Relaxed point defects in SiO2 (P3221)

Each is one defect in a periodic cell, named by the atoms that it adds and removes. Nearby atoms may have rearranged, and its site needn't be the most stable one. Unless it was free, the lattice is the bulk crystal's, which may come from another functional.

P in place of one O atom (O47PSi24, atomic moments summing to 0.5 μB), loosely relaxed in r2SCAN:
72
Lattice="-4.9231 -8.527 0 -9.8461 0 0 0 0 -10.8369" pbc="T T T"
Si -6.099 -2.043 -10.807
O -7.013 -6.249 -10.416
O -11.989 -6.073 -10.285
O -4.622 -1.809 -10.208
O -9.493 -1.722 -10.145
O -9.518 -6.739 -9.687
O -2.122 -2.507 -9.749
O -4.579 -6.802 -9.641
O -7.069 -2.54 -9.606
Si -6.107 -6.677 -9.133
Si -11.001 -6.512 -9.083
Si -3.571 -2.296 -9.082
Si -8.521 -2.234 -8.962
O -6.585 -8.071 -8.446
O -11.511 -7.877 -8.392
O -4.028 -3.702 -8.429
O -9.104 -3.589 -8.313
O -10.996 -5.355 -7.958
O -3.533 -1.207 -7.893
O -8.405 -1.122 -7.795
P -6.674 -5.209 -7.638
Si -12.45 -8.433 -7.198
Si -10.087 -4.257 -7.215
Si -2.629 -0.05 -7.243
Si -4.94 -4.057 -7.137
O -8.526 -7.443 -6.615
O -13.427 -7.279 -6.628
O -11.023 -3.105 -6.592
O -5.619 -2.707 -6.566
O -9.275 -4.96 -6.006
O -4.052 -4.771 -5.985
O -1.719 -0.612 -6.031
O -6.607 -0.4 -5.958
Si -8.629 -6.329 -5.435
Si -3.632 -6.218 -5.404
Si -1.214 -2.01 -5.405
Si -6.004 -1.761 -5.334
O -7.176 -6.063 -4.779
O -9.596 -1.79 -4.771
O -12.03 -6.063 -4.729
O -4.65 -1.497 -4.508
O -7.091 -2.463 -4.361
O -4.688 -6.738 -4.295
O -2.227 -2.536 -4.264
O -9.58 -6.864 -4.243
Si -8.533 -2.283 -3.659
Si -11.012 -6.556 -3.579
Si -6.146 -6.549 -3.633
Si -3.632 -2.271 -3.523
O -6.637 -7.948 -2.99
O -8.997 -3.692 -3.026
O -4.232 -3.673 -2.997
O -11.531 -7.919 -2.899
O -10.912 -5.391 -2.458
O -6.086 -5.434 -2.464
O -8.461 -1.191 -2.469
O -3.423 -1.313 -2.252
Si -9.938 -4.263 -1.84
Si -5.141 -4.303 -1.813
Si -7.566 -0.044 -1.779
Si -2.58 -0.036 -1.771
O -8.564 -7.476 -1.219
O -13.464 -7.442 -1.168
O -10.801 -3.06 -1.197
O -6.062 -3.161 -1.141
O -9.012 -4.916 -0.685
O -4.187 -4.932 -0.667
O -6.658 -0.665 -0.594
O -1.572 -0.544 -0.609
Si -8.543 -6.333 -0.078
Si -13.48 -6.303 -0.022
Si -10.922 -1.962 -0.014

P in place of one O atom (O47PSi24, charge +2, atomic moments summing to 0.5 μB), loosely relaxed in r2SCAN:
72
Lattice="-4.9231 -8.527 0 -9.8461 0 0 0 0 -10.8369" pbc="T T T"
Si -1.214 -2.047 -10.729
O -7.242 -6.496 -10.326
O -4.729 -7.215 -10.113
O -4.744 -1.642 -10.131
Si -6.234 -7.689 -9.953
O -12.252 -5.976 -9.998
O -9.724 -1.667 -9.952
O -9.769 -6.848 -9.777
O -7.217 -2.337 -9.769
O -2.351 -2.568 -9.73
Si -11.137 -6.552 -8.975
Si -3.751 -2.211 -9.025
P -5.822 -4.681 -8.881
Si -8.582 -2.232 -8.935
O -6.555 -8.291 -8.527
O -9.017 -3.703 -8.437
O -4.381 -3.627 -8.369
O -11.627 -7.942 -8.34
O -10.889 -5.456 -7.821
O -3.594 -1.257 -7.751
O -8.43 -1.244 -7.674
Si -9.927 -4.307 -7.229
Si -2.566 -0.108 -7.224
Si -7.547 -0.014 -7.101
Si -5.147 -4.172 -6.889
O -8.299 -7.348 -6.703
O -10.842 -3.135 -6.609
O -13.447 -7.415 -6.481
O -5.931 -2.963 -6.266
O -8.923 -4.884 -6.101
O -4.116 -4.903 -5.952
O -1.654 -0.67 -6.031
O -6.519 -0.476 -5.936
Si -8.419 -6.282 -5.479
Si -10.935 -2.054 -5.413
Si -13.411 -6.3 -5.318
Si -5.989 -1.776 -5.159
O -6.956 -6.084 -4.813
O -11.919 -6 -4.807
O -9.496 -1.768 -4.754
O -4.513 -1.58 -4.541
O -9.434 -6.762 -4.324
O -2.103 -2.611 -4.277
O -4.535 -6.737 -4.105
O -7.001 -2.299 -4.033
Si -10.886 -6.499 -3.669
Si -6.028 -6.495 -3.553
Si -3.494 -2.328 -3.529
Si -8.52 -2.149 -3.529
O -11.386 -7.923 -3.085
O -4.119 -3.689 -2.937
O -8.976 -3.546 -2.875
O -6.553 -7.86 -2.831
O -10.841 -5.365 -2.502
O -6.081 -5.339 -2.424
O -8.546 -0.966 -2.422
O -3.235 -1.361 -2.241
Si -12.398 -8.393 -1.921
Si -7.569 -8.494 -1.782
Si -9.954 -4.218 -1.802
Si -5.132 -4.203 -1.782
O -13.192 -7.085 -1.431
O -8.714 -7.493 -1.286
O -6.011 -2.987 -1.186
O -10.872 -3.027 -1.135
O -6.618 -0.456 -0.683
O -9.085 -4.913 -0.618
O -4.297 -4.842 -0.537
O -1.709 -0.402 -0.329
Si -8.761 -6.391 -0.088
Si -3.668 -6.266 -0.1
Si -6.163 -1.853 -0.049

Ga in place of one Si atom (GaO48Si23, charge -1), loosely relaxed in r2SCAN:
72
Lattice="-4.9231 -8.527 0 -9.8461 0 0 0 0 -10.8369" pbc="T T T"
Si -13.434 -6.243 -10.825
Si -8.492 -6.245 -10.831
Si -6.112 -1.989 -10.799
O -9.523 -1.865 -10.254
O -11.955 -5.985 -10.243
O -7.034 -5.99 -10.183
O -4.639 -1.748 -10.182
O -9.496 -6.728 -9.677
O -2.173 -2.52 -9.707
O -4.579 -6.707 -9.637
O -7.1 -2.523 -9.641
Si -10.996 -6.606 -9.071
Si -6.037 -6.468 -8.992
Si -8.591 -2.361 -9.011
Si -3.615 -2.249 -9.037
O -11.507 -8.032 -8.612
O -9.125 -3.815 -8.504
O -6.56 -7.861 -8.372
O -4.133 -3.615 -8.359
O -3.494 -1.12 -7.894
O -10.962 -5.537 -7.837
O -6.01 -5.335 -7.837
O -8.689 -1.362 -7.784
Si -10.022 -4.357 -7.269
Ga -12.568 -8.525 -7.223
Si -5.099 -4.168 -7.18
Si -2.556 0.001 -7.225
O -13.613 -7.16 -6.669
O -8.417 -7.403 -6.558
O -10.934 -3.188 -6.616
O -6.041 -2.987 -6.615
O -9.059 -4.911 -6.087
O -1.64 -0.665 -6.075
O -4.206 -4.711 -5.943
O -6.588 -0.494 -5.832
Si -10.96 -2.058 -5.457
Si -8.539 -6.278 -5.412
Si -3.669 -6.166 -5.439
Si -6.074 -1.921 -5.378
O -12.023 -6.006 -4.81
O -9.502 -1.822 -4.813
O -4.573 -1.803 -4.774
O -7.098 -6.008 -4.741
O -9.563 -6.781 -4.268
O -2.11 -2.539 -4.267
O -4.601 -6.664 -4.198
O -7.032 -2.544 -4.207
Si -11.035 -6.538 -3.651
Si -6.071 -6.481 -3.586
Si -8.511 -2.284 -3.624
Si -3.568 -2.284 -3.62
O -11.557 -7.897 -2.959
O -6.557 -7.884 -2.957
O -9.06 -3.658 -2.981
O -4.106 -3.638 -2.928
O -10.934 -5.427 -2.475
O -8.497 -1.144 -2.47
O -3.489 -1.139 -2.473
O -6.04 -5.364 -2.417
Si -9.999 -4.289 -1.83
Si -5.075 -4.237 -1.783
Si -7.571 0 -1.806
Si -2.567 0 -1.807
O -10.964 -3.161 -1.197
O -13.421 -7.381 -1.144
O -8.412 -7.385 -1.144
O -6.01 -3.098 -1.14
O -9.034 -4.89 -0.682
O -1.638 -0.643 -0.654
O -4.141 -4.869 -0.629
O -6.639 -0.63 -0.65
Si -10.995 -2.046 -0.026

Ga in place of one Si atom (GaO48Si23, charge +1, atomic moments summing to 1.7 μB), relaxed in r2SCAN:
72
Lattice="-4.9231 -8.527 0 -9.8461 0 0 0 0 -10.8369" pbc="T T T"
Si -3.616 -6.254 -10.825
Si -6.101 -1.993 -10.821
O -11.968 -6.036 -10.23
O -7.011 -5.992 -10.205
O -9.539 -1.848 -10.244
O -4.648 -1.734 -10.176
O -9.466 -6.694 -9.663
O -7.097 -2.54 -9.662
O -2.177 -2.523 -9.703
O -4.569 -6.736 -9.614
Si -10.951 -6.548 -9.077
Si -8.587 -2.396 -9.057
Si -6.047 -6.49 -9.002
Si -3.621 -2.246 -9.036
O -11.466 -8.007 -8.581
O -9.119 -3.807 -8.47
O -6.574 -7.881 -8.382
O -4.148 -3.623 -8.383
O -3.518 -1.131 -7.877
O -10.976 -5.518 -7.824
O -6.014 -5.365 -7.834
O -8.676 -1.361 -7.822
Si -7.499 -8.525 -7.226
Si -10.031 -4.337 -7.232
Si -5.102 -4.19 -7.213
Ga -7.656 0 -7.226
O -8.44 -7.392 -6.573
O -13.596 -7.157 -6.637
O -10.941 -3.159 -6.614
O -6.042 -3.01 -6.617
O -9.078 -4.904 -6.063
O -1.651 -0.642 -6.069
O -4.19 -4.717 -5.973
O -6.527 -0.513 -5.892
Si -8.547 -6.281 -5.412
Si -3.661 -6.132 -5.393
Si -10.972 -2.032 -5.448
Si -6.027 -1.966 -5.375
O -12.021 -5.995 -4.782
O -9.495 -1.788 -4.836
O -4.548 -1.812 -4.773
O -7.104 -6.003 -4.745
O -9.57 -6.798 -4.271
O -4.622 -6.695 -4.217
O -7.048 -2.482 -4.226
O -2.092 -2.529 -4.246
Si -11.023 -6.542 -3.624
Si -6.101 -6.503 -3.584
Si -8.539 -2.271 -3.626
Si -3.551 -2.292 -3.599
O -11.575 -7.913 -2.978
O -6.583 -7.905 -2.969
O -9.065 -3.658 -3.005
O -4.094 -3.667 -2.949
O -8.509 -1.149 -2.46
O -10.919 -5.441 -2.444
O -6.012 -5.386 -2.421
O -3.509 -1.162 -2.443
Si -9.982 -4.282 -1.829
Si -5.058 -4.246 -1.788
Si -7.579 -0.002 -1.806
Si -2.59 -0.003 -1.803
O -8.433 -7.376 -1.155
O -10.943 -3.148 -1.195
O -5.995 -3.09 -1.169
O -13.426 -7.379 -1.15
O -9.014 -4.864 -0.673
O -4.139 -4.866 -0.611
O -6.656 -0.623 -0.631
O -1.652 -0.624 -0.642
Si -8.471 -6.232 -0.012
Si -1.175 -2.031 -0.031

Ga in place of one Si atom (GaO48Si23, charge +3), relaxed in r2SCAN:
72
Lattice="-4.9231 -8.527 0 -9.8461 0 0 0 0 -10.8369" pbc="T T T"
Si -8.48 -6.236 -10.835
Si -3.614 -6.246 -10.818
Si -6.11 -1.982 -10.804
O -11.964 -6.036 -10.236
O -7.019 -5.975 -10.202
O -9.547 -1.856 -10.216
O -4.662 -1.706 -10.151
O -7.103 -2.558 -9.657
O -2.198 -2.527 -9.71
O -9.472 -6.703 -9.649
O -4.58 -6.708 -9.605
Si -10.972 -6.575 -9.072
Si -6.062 -6.479 -8.993
Si -8.59 -2.413 -9.033
Si -3.635 -2.252 -9.025
O -11.476 -8.032 -8.594
O -9.125 -3.835 -8.471
O -6.601 -7.88 -8.403
O -4.181 -3.632 -8.398
O -10.991 -5.538 -7.821
O -6.043 -5.368 -7.814
O -8.67 -1.383 -7.798
O -3.507 -1.158 -7.847
Si -10.042 -4.361 -7.236
Si -5.115 -4.195 -7.211
Ga -7.648 -0.006 -7.224
Si -2.565 -0.008 -7.224
O -13.622 -7.187 -6.627
O -10.94 -3.177 -6.608
O -6.031 -3.011 -6.587
O -8.422 -7.41 -6.545
O -9.089 -4.925 -6.062
O -1.61 -0.645 -6.085
O -4.183 -4.73 -5.99
O -6.544 -0.509 -5.869
Si -10.959 -2.042 -5.452
Si -8.552 -6.289 -5.393
Si -3.668 -6.148 -5.4
Si -6.04 -1.95 -5.356
O -12.027 -6.002 -4.789
O -9.487 -1.813 -4.823
O -4.556 -1.787 -4.753
O -7.12 -5.99 -4.716
O -9.585 -6.814 -4.263
O -2.098 -2.514 -4.253
O -4.629 -6.68 -4.208
O -7.034 -2.501 -4.197
Si -11.045 -6.553 -3.623
Si -6.106 -6.497 -3.568
Si -8.528 -2.289 -3.61
Si -3.554 -2.286 -3.592
O -11.601 -7.915 -2.966
O -6.589 -7.905 -2.964
O -9.06 -3.681 -2.997
O -4.103 -3.67 -2.961
O -10.933 -5.442 -2.45
O -6.011 -5.387 -2.398
O -8.523 -1.167 -2.443
O -3.5 -1.177 -2.417
Si -9.996 -4.289 -1.828
Si -5.055 -4.241 -1.785
Si -7.604 -0.006 -1.796
Si -2.583 -0.006 -1.793
O -10.939 -3.138 -1.196
O -5.978 -3.077 -1.155
O -13.452 -7.381 -1.137
O -8.432 -7.381 -1.141
O -9.04 -4.875 -0.662
O -4.123 -4.854 -0.614
O -6.678 -0.622 -0.621
O -1.644 -0.619 -0.629
Si -1.175 -2.031 -0.02

Ga in place of one Si atom (GaO48Si23, atomic moments summing to 0.8 μB), relaxed in r2SCAN:
72
Lattice="-4.9231 -8.527 0 -9.8461 0 0 0 0 -10.8369" pbc="T T T"
Si -13.45 -6.253 -10.827
Si -6.1 -1.992 -10.812
O -11.964 -6.025 -10.232
O -7.022 -5.994 -10.192
O -9.529 -1.852 -10.248
O -4.638 -1.743 -10.179
O -9.476 -6.719 -9.666
O -2.168 -2.52 -9.698
O -4.573 -6.722 -9.622
O -7.091 -2.523 -9.646
Si -10.965 -6.569 -9.075
Si -6.041 -6.481 -8.995
Si -8.583 -2.377 -9.044
Si -3.614 -2.247 -9.035
O -11.468 -8.017 -8.58
O -9.109 -3.801 -8.47
O -6.564 -7.872 -8.37
O -4.136 -3.62 -8.371
O -3.508 -1.125 -7.884
O -10.96 -5.52 -7.835
O -6.01 -5.352 -7.834
O -8.682 -1.354 -7.807
Si -10.021 -4.344 -7.24
Si -5.095 -4.184 -7.198
Ga -7.645 0 -7.22
Si -2.567 0 -7.22
O -8.431 -7.402 -6.559
O -13.598 -7.162 -6.649
O -10.937 -3.175 -6.609
O -6.035 -3.008 -6.61
O -9.066 -4.911 -6.067
O -1.643 -0.656 -6.069
O -4.184 -4.723 -5.965
O -6.554 -0.513 -5.861
Si -8.539 -6.283 -5.404
Si -3.657 -6.15 -5.402
Si -10.967 -2.047 -5.445
Si -6.045 -1.959 -5.37
O -12.012 -6.01 -4.795
O -9.496 -1.811 -4.823
O -4.558 -1.803 -4.771
O -7.093 -6.01 -4.744
O -9.559 -6.791 -4.259
O -4.606 -6.686 -4.204
O -7.041 -2.51 -4.212
O -2.102 -2.535 -4.25
Si -11.022 -6.54 -3.628
Si -6.082 -6.497 -3.582
Si -8.526 -2.279 -3.617
Si -3.559 -2.289 -3.602
O -11.563 -7.904 -2.961
O -6.569 -7.902 -2.963
O -9.056 -3.662 -2.985
O -4.109 -3.654 -2.942
O -10.928 -5.429 -2.455
O -3.5 -1.153 -2.45
O -8.506 -1.145 -2.462
O -6.026 -5.383 -2.414
Si -9.992 -4.283 -1.823
Si -5.068 -4.247 -1.784
Si -7.575 -0.003 -1.803
Si -2.579 -0.001 -1.802
O -8.422 -7.376 -1.154
O -10.953 -3.148 -1.195
O -13.429 -7.386 -1.145
O -6.004 -3.102 -1.149
O -9.033 -4.875 -0.663
O -4.134 -4.869 -0.62
O -6.644 -0.628 -0.639
O -1.648 -0.629 -0.64
Si -8.479 -6.239 -0.004
Si -11.007 -2.035 -0.026

Ga in place of one Si atom (GaO48Si23, charge +2, atomic moments summing to 2.6 μB), loosely relaxed in r2SCAN:
72
Lattice="-4.9231 -8.527 0 -9.8461 0 0 0 0 -10.8369" pbc="T T T"
Si -3.615 -6.255 -10.824
Si -6.098 -1.991 -10.825
O -11.964 -6.046 -10.234
O -7.006 -5.988 -10.21
O -9.54 -1.843 -10.235
O -4.648 -1.732 -10.173
O -9.463 -6.701 -9.669
O -7.092 -2.544 -9.662
O -2.178 -2.523 -9.7
O -4.567 -6.731 -9.608
Si -10.948 -6.553 -9.082
Si -8.58 -2.41 -9.06
Si -6.049 -6.487 -9.001
Si -3.622 -2.247 -9.034
O -11.468 -8.008 -8.571
O -9.118 -3.816 -8.471
O -6.576 -7.88 -8.386
O -4.149 -3.626 -8.385
O -3.519 -1.135 -7.872
O -10.974 -5.522 -7.828
O -6.02 -5.363 -7.832
O -8.691 -1.359 -7.834
Ga -12.588 -8.523 -7.222
Si -10.036 -4.34 -7.231
Si -5.109 -4.186 -7.218
Si -2.575 0.001 -7.229
O -8.439 -7.391 -6.576
O -13.624 -7.17 -6.615
O -10.943 -3.161 -6.614
O -6.043 -3.003 -6.617
O -9.077 -4.904 -6.064
O -1.646 -0.642 -6.073
O -4.192 -4.713 -5.977
O -6.533 -0.507 -5.89
Si -8.545 -6.281 -5.413
Si -3.66 -6.12 -5.387
Si -10.973 -2.034 -5.448
Si -6.023 -1.961 -5.373
O -12.02 -5.992 -4.785
O -9.494 -1.791 -4.837
O -4.545 -1.806 -4.772
O -7.104 -5.999 -4.747
O -9.574 -6.8 -4.278
O -4.623 -6.695 -4.217
O -7.044 -2.472 -4.224
O -2.091 -2.528 -4.244
Si -11.026 -6.544 -3.624
Si -6.109 -6.504 -3.585
Si -8.536 -2.267 -3.625
Si -3.55 -2.291 -3.598
O -11.582 -7.911 -2.977
O -6.586 -7.908 -2.973
O -9.056 -3.661 -3.008
O -4.09 -3.671 -2.951
O -8.515 -1.15 -2.456
O -10.913 -5.438 -2.449
O -5.998 -5.389 -2.424
O -3.509 -1.167 -2.435
Si -9.974 -4.285 -1.834
Si -5.052 -4.244 -1.785
Si -7.584 -0.002 -1.804
Si -2.589 -0.004 -1.805
O -13.435 -7.38 -1.15
O -8.43 -7.372 -1.162
O -10.921 -3.145 -1.186
O -5.994 -3.091 -1.169
O -9.008 -4.862 -0.673
O -4.133 -4.864 -0.609
O -6.661 -0.622 -0.628
O -1.651 -0.622 -0.642
Si -8.466 -6.235 -0.012
Si -1.182 -2.026 -0.027

Cu in place of one Si atom (CuO48Si23, charge -3), loosely relaxed in r2SCAN:
72
Lattice="-4.9231 -8.527 0 -9.8461 0 0 0 0 -10.8369" pbc="T T T"
Si -13.39 -6.26 -10.794
Si -8.514 -6.264 -10.783
Si -6.14 -1.99 -10.712
O -11.911 -6.146 -10.197
O -7.066 -5.934 -10.151
O -9.524 -1.851 -10.206
O -4.626 -1.765 -10.181
O -2.187 -2.58 -9.755
O -9.456 -6.79 -9.629
O -4.625 -6.519 -9.642
O -7.152 -2.569 -9.613
Si -10.997 -6.892 -9.011
Si -3.598 -2.244 -9.039
O -11.228 -8.454 -8.898
Si -6.053 -6.349 -8.943
Si -8.629 -2.372 -8.903
O -9.2 -3.9 -8.578
O -6.528 -7.768 -8.345
O -4.117 -3.578 -8.307
O -3.399 -1.085 -7.947
O -10.898 -5.747 -7.806
O -6.09 -5.184 -7.819
Cu -12.61 -8.211 -7.601
O -8.771 -1.495 -7.635
Si -10.03 -4.484 -7.322
Si -2.467 0.001 -7.221
Si -5.138 -4.055 -7.125
O -13.859 -7.045 -6.755
O -10.985 -3.349 -6.634
O -6.016 -2.813 -6.624
O -8.313 -7.454 -6.463
O -9.014 -4.948 -6.128
O -1.565 -0.751 -6.125
O -4.303 -4.629 -5.864
O -6.618 -0.271 -5.737
Si -3.757 -6.154 -5.511
Si -10.955 -2.172 -5.522
Si -8.535 -6.289 -5.384
Si -6.106 -1.694 -5.41
O -12.105 -5.968 -4.857
O -9.538 -2.004 -4.804
O -4.573 -1.686 -4.782
O -7.149 -5.966 -4.62
O -9.614 -6.772 -4.288
O -2.159 -2.572 -4.335
O -4.619 -6.65 -4.19
O -6.99 -2.471 -4.222
Si -11.105 -6.502 -3.724
Si -3.593 -2.251 -3.665
Si -8.47 -2.29 -3.647
Si -6.057 -6.465 -3.537
O -6.528 -7.88 -2.918
O -11.607 -7.785 -2.892
O -8.9 -3.662 -2.896
O -4.169 -3.574 -2.941
O -10.94 -5.314 -2.609
O -8.549 -1.088 -2.55
O -3.439 -1.141 -2.481
O -5.981 -5.386 -2.336
Si -9.969 -4.282 -1.857
Si -7.608 -0.004 -1.808
Si -2.546 -0.005 -1.783
Si -5.017 -4.232 -1.738
O -10.9 -3.119 -1.233
O -13.482 -7.459 -1.057
O -8.385 -7.393 -1.117
O -5.968 -3.182 -0.998
O -9.117 -4.961 -0.677
O -3.941 -4.878 -0.713
O -6.649 -0.728 -0.743
O -1.631 -0.65 -0.624
Si -10.963 -2.056 -0.013

Cu in place of one Si atom (CuO48Si23, charge -1, atomic moments summing to 1.8 μB), loosely relaxed in r2SCAN:
72
Lattice="-4.9231 -8.527 0 -9.8461 0 0 0 0 -10.8369" pbc="T T T"
Si -8.524 -6.271 -10.811
Si -13.439 -6.235 -10.82
Si -6.122 -2.031 -10.822
O -11.971 -6.012 -10.2
O -9.519 -1.826 -10.187
O -4.656 -1.784 -10.194
O -7.097 -5.972 -10.123
O -9.536 -6.838 -9.699
O -4.623 -6.645 -9.652
O -7.106 -2.619 -9.69
O -2.174 -2.513 -9.727
Si -11.02 -6.684 -9.051
Si -3.612 -2.243 -9.052
Si -6.057 -6.416 -8.963
Si -8.569 -2.449 -9.013
O -11.558 -8.136 -8.647
O -9.174 -3.899 -8.567
O -6.538 -7.815 -8.324
O -4.092 -3.606 -8.339
O -3.498 -1.083 -7.941
O -10.93 -5.647 -7.798
O -6.015 -5.274 -7.815
O -8.573 -1.551 -7.707
Si -10.02 -4.418 -7.285
Si -5.092 -4.109 -7.165
Cu -7.745 0 -7.225
Si -2.553 0.001 -7.224
O -13.508 -6.985 -6.738
O -6.002 -2.881 -6.65
O -10.94 -3.249 -6.64
O -8.421 -7.44 -6.511
O -9.022 -4.921 -6.109
O -1.62 -0.712 -6.121
O -4.247 -4.631 -5.885
O -6.63 -0.39 -5.806
Si -10.98 -2.112 -5.487
Si -8.535 -6.282 -5.398
Si -3.648 -6.081 -5.435
Si -6.094 -1.843 -5.399
O -12.028 -5.916 -4.764
O -9.546 -1.885 -4.799
O -7.096 -6.012 -4.724
O -4.612 -1.689 -4.748
O -9.576 -6.742 -4.254
O -4.596 -6.698 -4.258
O -2.173 -2.56 -4.327
O -7.047 -2.513 -4.251
Si -11.043 -6.495 -3.628
Si -6.049 -6.512 -3.602
Si -8.514 -2.29 -3.63
Si -3.599 -2.259 -3.638
O -6.537 -7.918 -2.979
O -4.143 -3.628 -2.983
O -11.564 -7.858 -2.941
O -8.994 -3.671 -2.94
O -10.934 -5.387 -2.45
O -8.505 -1.123 -2.501
O -5.987 -5.419 -2.413
O -3.454 -1.162 -2.45
Si -12.499 -8.526 -1.806
Si -9.975 -4.272 -1.805
Si -5.053 -4.253 -1.808
Si -2.543 0 -1.806
O -8.381 -7.368 -1.162
O -10.906 -3.103 -1.2
O -6.009 -3.131 -1.169
O -13.428 -7.398 -1.116
O -4.077 -4.854 -0.668
O -6.65 -0.668 -0.664
O -9.071 -4.903 -0.63
O -1.611 -0.605 -0.632
Si -10.97 -2.012 -0.01

Cu in place of one Si atom (CuO48Si23, charge +1), loosely relaxed in r2SCAN:
72
Lattice="-4.9231 -8.527 0 -9.8461 0 0 0 0 -10.8369" pbc="T T T"
Si -8.52 -6.26 -10.829
Si -3.629 -6.228 -10.832
O -12 -5.986 -10.2
O -7.082 -5.991 -10.16
O -9.494 -1.825 -10.204
O -4.615 -1.754 -10.204
O -9.539 -6.778 -9.671
O -7.04 -2.65 -9.732
O -2.136 -2.482 -9.676
O -4.612 -6.678 -9.636
Si -11.011 -6.561 -9.058
Si -8.504 -2.468 -9.105
Si -6.072 -6.454 -8.987
Si -3.598 -2.234 -9.042
O -11.607 -8.067 -8.68
O -9.112 -3.828 -8.477
O -4.109 -3.615 -8.381
O -6.566 -7.845 -8.343
O -3.533 -1.104 -7.892
O -10.955 -5.561 -7.79
O -6.019 -5.318 -7.827
O -8.433 -1.462 -7.819
Cu -12.543 -8.525 -7.227
Si -7.513 -8.511 -7.218
Si -10.02 -4.355 -7.226
Si -5.085 -4.155 -7.216
O -13.395 -7.099 -6.612
O -10.921 -3.156 -6.635
O -5.985 -2.937 -6.63
O -8.475 -7.403 -6.549
O -9.057 -4.897 -6.053
O -1.648 -0.642 -6.083
O -4.189 -4.718 -5.975
O -6.646 -0.425 -5.785
Si -10.991 -2.038 -5.46
Si -8.534 -6.276 -5.396
Si -6.072 -1.928 -5.373
Si -3.596 -6.077 -5.336
O -7.067 -6.028 -4.774
O -9.538 -1.803 -4.799
O -11.974 -5.91 -4.72
O -4.615 -1.693 -4.732
O -7.081 -2.505 -4.252
O -2.16 -2.533 -4.304
O -9.537 -6.757 -4.223
O -4.59 -6.704 -4.23
Si -10.989 -6.512 -3.573
Si -6.075 -6.518 -3.6
Si -8.552 -2.271 -3.611
Si -3.585 -2.259 -3.609
O -11.552 -7.892 -2.956
O -6.572 -7.912 -2.972
O -9.052 -3.658 -2.963
O -4.125 -3.664 -3.023
O -8.491 -1.134 -2.461
O -10.92 -5.424 -2.385
O -6.007 -5.402 -2.434
O -3.473 -1.182 -2.41
Si -12.488 -8.52 -1.793
Si -7.489 -8.526 -1.789
Si -9.982 -4.261 -1.786
Si -5.056 -4.247 -1.836
O -8.434 -7.379 -1.156
O -10.92 -3.1 -1.176
O -5.972 -3.065 -1.242
O -13.414 -7.374 -1.135
O -4.124 -4.845 -0.656
O -9.049 -4.867 -0.612
O -6.648 -0.628 -0.619
O -1.614 -0.585 -0.618
Si -10.979 -1.992 -0.002
Si -6.06 -2.008 -0.027

Cu in place of one Si atom (CuO48Si23, charge -2, atomic moments summing to 1 μB), loosely relaxed in r2SCAN:
72
Lattice="-4.9231 -8.527 0 -9.8461 0 0 0 0 -10.8369" pbc="T T T"
Si -8.515 -6.282 -10.791
Si -13.418 -6.216 -10.821
Si -10.954 -2.024 -10.831
Si -6.135 -2.031 -10.808
O -11.944 -5.931 -10.249
O -9.516 -1.829 -10.16
O -4.661 -1.783 -10.192
O -7.091 -5.973 -10.099
O -9.54 -6.852 -9.705
O -4.611 -6.596 -9.652
O -7.116 -2.638 -9.692
O -2.183 -2.513 -9.73
Si -11.061 -6.724 -9.095
Si -8.569 -2.464 -8.972
Si -3.617 -2.235 -9.049
Si -6.032 -6.385 -8.939
O -11.687 -8.126 -8.802
O -9.187 -3.944 -8.61
O -6.504 -7.792 -8.306
O -4.102 -3.579 -8.314
O -3.472 -1.062 -7.958
O -10.933 -5.686 -7.827
O -6.019 -5.235 -7.798
O -8.573 -1.665 -7.629
Si -10.028 -4.459 -7.324
Cu -7.848 0 -7.225
Si -2.519 0 -7.224
Si -5.102 -4.068 -7.126
O -13.508 -6.867 -6.819
O -10.943 -3.289 -6.656
O -6.007 -2.842 -6.622
O -8.394 -7.461 -6.494
O -9.03 -4.946 -6.134
O -1.586 -0.736 -6.138
O -4.261 -4.584 -5.841
O -6.756 -0.399 -5.649
Si -3.648 -6.065 -5.478
Si -10.955 -2.144 -5.511
Si -8.54 -6.29 -5.401
Si -6.134 -1.803 -5.354
O -12.038 -5.897 -4.762
O -9.533 -1.935 -4.8
O -7.106 -6.011 -4.72
O -4.613 -1.679 -4.743
O -9.581 -6.743 -4.256
O -4.593 -6.696 -4.286
O -2.164 -2.56 -4.349
O -7.019 -2.593 -4.2
Si -3.588 -2.249 -3.658
Si -11.056 -6.495 -3.642
Si -6.032 -6.5 -3.617
Si -8.493 -2.309 -3.628
O -6.508 -7.903 -2.971
O -4.124 -3.605 -2.971
O -11.563 -7.838 -2.917
O -8.994 -3.674 -2.92
O -10.934 -5.383 -2.462
O -3.422 -1.15 -2.469
O -8.506 -1.117 -2.52
O -5.978 -5.4 -2.436
Si -12.504 -8.525 -1.806
Si -9.972 -4.287 -1.796
Si -5.049 -4.238 -1.817
Si -2.513 0 -1.806
O -10.898 -3.122 -1.177
O -6.008 -3.134 -1.158
O -13.429 -7.403 -1.098
O -8.349 -7.379 -1.144
O -4.078 -4.851 -0.687
O -6.649 -0.687 -0.689
O -9.054 -4.927 -0.641
O -1.583 -0.621 -0.641
